Relaxed structures: amorphous Zr63Ti37 oxide

A learned potential made each cell by melting and quenching, and DFT then relaxed it at 0 K.

A cell of the glass, with its volume free (O66Ti12Zr21), relaxed in r2SCAN+rVV10:
99
Lattice="10.6278 0 0 0 10.6278 0 0 0 10.6278" pbc="T T T"
Zr 0.024 2.003 0.222
O 9.488 4.084 0.267
Ti 10.382 7.544 0.299
Ti 2.049 9.858 0.279
O 0.761 5.993 0.64
O 8.818 1.276 0.784
O 6.308 2.062 0.852
O 3.67 10.141 0.919
O 6.797 4.815 1.092
O 3.101 5.387 1.249
O 6.674 8.139 1.169
O 9.575 8.874 1.307
Zr 4.844 3.976 1.423
Ti 5.418 9.572 1.395
O 1.145 0.533 1.596
O 1.536 8.392 1.692
O 0.67 3.076 1.9
Ti 10.058 4.57 1.922
Ti 2.064 6.596 2.247
O 6.75 10.46 2.21
Zr 7.612 1.758 2.505
O 3.553 2.661 2.457
O 9.032 6.114 2.451
Zr 8.095 8.927 2.664
O 8.712 3.563 2.796
O 5.14 5.601 2.762
O 6.11 3.252 3.046
Zr 0.336 9.912 3.046
Ti 1.84 2.145 3.142
Zr 7.223 5.19 3.135
O 4.778 9.076 3.062
O 9.026 0.106 3.157
O 0.76 5.671 3.156
O 3.071 6.996 3.702
O 9.853 8.428 3.879
O 7.362 7.45 3.977
O 0.676 0.921 4.218
O 6.654 1.234 4.295
O 3.238 0.867 4.382
Zr 4.781 2.247 4.359
O 1.478 3.283 4.405
Ti 4.413 5.778 4.501
Zr 10.021 6.559 4.478
O 1.779 9.319 4.585
O 3.8 4.037 4.728
Zr 3.831 9.076 4.748
O 6.154 5.091 4.92
O 8.694 5.201 5.036
O 5.02 7.439 5.348
Ti 6.757 8.063 5.611
Ti 1.594 0.241 5.739
O 0.822 5.956 5.818
O 7.967 9.443 5.825
O 5.454 9.938 5.93
Zr 2.109 4.345 6.024
Zr 7.157 0.785 6.163
O 5.385 2.335 6.289
O 3.418 5.866 6.301
O 8.105 2.744 6.421
Zr 7.329 4.658 6.48
O 9.659 7.416 6.633
O 9.205 0.567 6.733
O 7.02 6.802 6.807
O 3.029 0.422 6.898
O 0.85 1.603 6.857
O 3.466 8.476 6.95
O 0.724 9.504 7.033
O 0.178 3.926 7.067
Ti 9.443 9.284 7.088
Ti 9.721 2.315 7.281
Ti 10.277 5.73 7.386
O 5.552 4.771 7.517
Zr 4.864 6.694 7.65
O 3.008 3.485 7.681
O 8.661 5.061 8.041
Zr 4.592 10.163 8.002
O 6.386 0.869 8.076
Zr 1.907 8.081 8.136
O 5.738 8.512 8.238
Zr 5.079 2.948 8.277
Zr 2.157 1.745 8.442
O 0.899 6.165 8.592
O 8.636 9.259 8.676
O 9.389 2.003 9.019
O 3.337 6.602 9.015
O 4.031 1.33 9.051
O 6.907 3.224 9.219
O 3.004 9.412 9.24
O 6.353 6.388 9.43
Zr 7.158 8.227 9.726
O 1.15 0.611 9.795
O 1.383 3.225 9.78
O 0.762 8.565 9.839
Zr 7.347 1.289 9.965
Zr 2.377 5.03 9.967
Zr 7.762 5 9.982
O 4.209 3.964 10.069
O 8.843 6.892 10.166
O 6.246 10.109 10.236

A cell of the glass, with its volume free (O68Ti13Zr21), relaxed in r2SCAN+rVV10:
102
Lattice="10.7725 0 0 0 10.7725 0 0 0 10.7725" pbc="T T T"
O 3.162 6.208 0.02
O 7.566 0.028 0.403
Zr 5.417 2.382 0.633
Zr 5.237 6.177 0.627
O 2.238 10.354 0.677
Zr 8.566 5.877 0.825
O 10.41 1.342 1.106
Zr 1.499 7.107 1.269
Zr 4.006 9.706 1.286
O 7.295 2.54 1.352
O 2.675 3.53 1.44
O 5.534 8.192 1.395
O 10.564 6.118 1.483
Ti 0.767 10.625 1.631
O 6.748 5.409 1.731
O 4.757 0.728 1.846
O 8.414 7.682 1.909
Zr 8.427 0.944 1.967
O 0.344 8.794 1.989
O 2.96 8.141 2.281
O 8.947 4.515 2.399
O 4.392 5.809 2.54
O 5.023 3.163 2.683
Ti 6.874 8.304 2.707
O 1.838 0.79 2.922
Ti 3.364 4.295 2.933
O 1.925 5.688 2.941
O 7.615 9.946 2.919
Zr 7.112 3.846 3.078
O 10.08 0.053 3.19
Zr 10.655 5.167 3.375
Zr 9.59 8.764 3.46
Zr 4.035 1.373 3.697
O 7.83 2.005 3.782
O 0.044 3.207 4.036
Zr 3.587 7.128 3.987
O 10.614 7.092 4.088
O 5.384 8.1 4.057
O 3.624 10.166 4.188
O 2.914 3.003 4.339
Zr 0.565 1.33 4.396
O 7.787 7.784 4.396
O 6.459 4.793 4.673
O 5.431 1.304 5.02
O 9.33 5.039 4.975
O 3.605 5.42 5.053
O 2.267 8.05 5.432
O 10.167 9.174 5.362
Ti 6.427 8.674 5.597
O 9.676 1.288 5.657
O 0.884 5.129 5.743
O 1.666 0.302 5.797
Zr 7.284 1.526 5.752
Ti 3.017 9.701 5.807
O 7.54 10.134 5.906
Ti 10.183 3.594 5.957
Zr 7.669 5.57 5.997
Zr 0.198 7.301 6.159
O 1.092 2.642 6.347
O 8.321 3.367 6.319
Zr 2.628 4.162 6.259
O 4.752 9.186 6.395
O 6.591 7.269 6.707
Zr 9.601 10.379 6.89
O 9.169 6.929 6.969
O 6.2 2.855 7.196
O 3.407 2.393 7.253
Ti 1.853 1.249 7.559
O 0.33 8.918 7.644
O 8.124 1.073 7.686
O 10.106 4.016 7.832
O 2.956 10.464 7.757
O 5.521 0.331 8.022
O 7.433 5.238 8.013
O 0.868 6.444 7.992
O 0.15 0.669 8.09
Ti 4.993 2.012 8.24
O 3.025 4.864 8.289
O 3.633 7.734 8.409
Ti 4.483 9.406 8.425
Zr 8.019 3.268 8.465
Zr 7.666 7.348 8.566
O 8.774 9.364 8.617
O 6.336 8.895 8.755
Ti 2.443 6.576 9.013
Ti 10.396 5.335 9.076
Zr 7.262 10.752 9.23
O 1.499 2.265 9.375
Ti 10.596 8.686 9.364
O 6.515 2.137 9.598
O 9.167 2.002 9.686
O 9.515 7.069 9.739
Ti 10.722 1.322 9.936
O 3.992 2.077 9.9
O 8.947 4.572 10.059
O 1.025 4.959 10.1
O 1.328 7.843 10.145
Zr 2.781 3.774 10.186
O 4.477 9.852 10.176
O 6.91 6.611 10.295
O 10.648 10.176 10.394
O 4.877 4.251 10.761

A cell of the glass, with its volume free (O66Ti12Zr21), relaxed in r2SCAN+rVV10:
99
Lattice="10.5747 0 0 0 10.5747 0 0 0 10.5747" pbc="T T T"
Ti 9.677 1.455 0.096
Zr 2.04 3.94 0.087
O 2.908 1.87 0.168
O 3.45 9.796 0.356
O 0.468 2.717 0.487
Zr 8.382 4.806 0.497
O 6.484 4.084 0.667
Zr 8.942 8.42 0.708
Ti 2.024 8.64 0.768
O 3.894 4.271 1.106
O 9.573 0.133 1.296
O 5.71 1.371 1.322
O 8.831 2.756 1.346
O 4.761 6.777 1.382
O 7.307 9.338 1.471
O 7.614 6.679 1.714
Zr 3.118 0.791 1.902
O 9.678 5.086 1.937
O 2.097 7.241 1.971
Zr 7.746 0.933 2.13
O 1.692 4.471 2.115
Ti 5.528 3.179 2.174
O 9.964 7.886 2.37
O 1.88 9.73 2.363
Zr 0.04 3.226 2.501
Zr 6.046 7.969 2.453
Zr 3.417 5.702 2.68
O 1.403 1.639 2.88
O 4.027 2.345 3.017
O 5.47 4.82 2.971
O 5.02 9.721 3.004
O 6.955 2.634 3.231
Zr 8.928 6.281 3.464
Zr 1.015 8.18 3.623
O 9.46 1.886 3.654
O 7.58 10.539 3.845
O 4.819 7.016 4.001
O 7.627 7.915 4.129
O 9.885 4.354 4.302
O 2.15 6.484 4.263
O 10.243 9.816 4.409
O 7.534 5.159 4.527
O 3.732 4.739 4.659
Ti 5.63 10.266 4.714
Zr 0.566 1.051 4.787
Ti 5.685 5.272 4.777
O 10.324 6.892 4.785
Zr 8.258 3.164 4.909
Ti 8.484 9.33 4.992
Zr 3.67 2.718 5.098
O 2.629 0.818 5.186
O 5.179 1.264 5.2
O 1.578 3.199 5.156
O 2.07 8.726 5.292
Zr 0.998 5.13 5.418
O 5.841 3.598 5.562
Zr 3.545 7.281 5.698
O 4.433 9.25 5.718
O 7.018 10.001 5.987
O 9.872 1.957 6.085
O 5.347 6.258 6.42
Ti 2.793 10.053 6.455
O 2.358 5.904 6.818
O 8.033 3.321 6.92
O 9.095 9.326 6.869
O 1.048 10.434 6.983
O 3.951 2.735 7.148
O 10.476 4.799 7.116
Zr 6.054 3.15 7.565
O 8.211 6.567 7.595
O 3.126 8.185 7.619
O 5.977 8.51 7.719
Zr 10.089 2.89 7.841
Ti 6.43 6.691 7.866
Zr 7.328 9.949 7.987
O 6.727 1.321 8.102
O 0.369 7.381 8.131
O 3.485 0.173 8.208
Zr 10.487 9.415 8.332
Ti 9.723 5.986 8.506
O 1.6 2.79 8.587
O 6.244 4.895 8.631
Ti 2.129 6.415 8.628
Ti 3.221 1.944 8.703
O 10.01 1.039 8.889
Zr 4.305 8.835 9.192
O 9.154 4.103 9.287
O 3.344 5.023 9.262
O 4.949 2.62 9.395
O 8.667 9.233 9.373
O 5.539 7.129 9.545
O 0.916 5.425 9.636
O 5.879 10.065 9.699
O 2.838 7.534 9.978
Ti 6.06 1.234 10.053
O 9.01 6.587 10.15
Zr 5.045 5.328 10.344
O 7.803 1.239 10.426
O 0.474 8.975 10.398
